Relaxed crystal structures

WFe3 (Cmcm), relaxed in r2SCAN:
{"group": "Cmcm", "cell": {"a": 5.93, "b": 8.287, "c": 4.108}, "sites": [["W", "4c", 0, 0.1333, 0.25], ["Fe", "4c", 0, 0.6244, 0.25], ["Fe", "8g", 0.2435, 0.3795, 0.25]]}

WFe3 (P63/mmc), no spin, relaxed in r2SCAN:
{"group": "P6_3/mmc", "cell": {"a": 5.073, "c": 4.075}, "sites": [["W", "2c", "1/3", "2/3", 0.25], ["Fe", "6h", 0.8391, 0.6782, 0.25]]}

TiCo3 (P63/mmc), relaxed in r2SCAN:
{"group": "P6_3/mmc", "cell": {"a": 5.036, "c": 4.24}, "sites": [["Ti", "2c", "1/3", "2/3", 0.25], ["Co", "6h", 0.8382, 0.6764, 0.25]]}

NiPd3 (P63/mmc), relaxed in r2SCAN:
{"group": "P6_3/mmc", "cell": {"a": 5.448, "c": 4.416}, "sites": [["Ni", "2c", "1/3", "2/3", 0.25], ["Pd", "6h", 0.8306, 0.6612, 0.25]]}

NiPd3 (P63/mmc), relaxed in PBEsol:
{"group": "P6_3/mmc", "cell": {"a": 5.36, "c": 4.404}, "sites": [["Ni", "2c", "1/3", "2/3", 0.25], ["Pd", "6h", 0.831, 0.662, 0.25]]}

Ni3Cu (P63/mmc), relaxed in r2SCAN:
{"group": "P6_3/mmc", "cell": {"a": 4.935, "c": 4.069}, "sites": [["Cu", "2c", "1/3", "2/3", 0.25], ["Ni", "6h", 0.8346, 0.6692, 0.25]]}

Co3Pt (P4/mmm), relaxed in r2SCAN:
{"group": "P4/mmm", "cell": {"a": 2.641, "c": 6.965}, "sites": [["Pt", "1a", 0, 0, 0], ["Co", "1b", 0, 0, 0.5], ["Co", "2h", 0.5, 0.5, 0.2713]]}
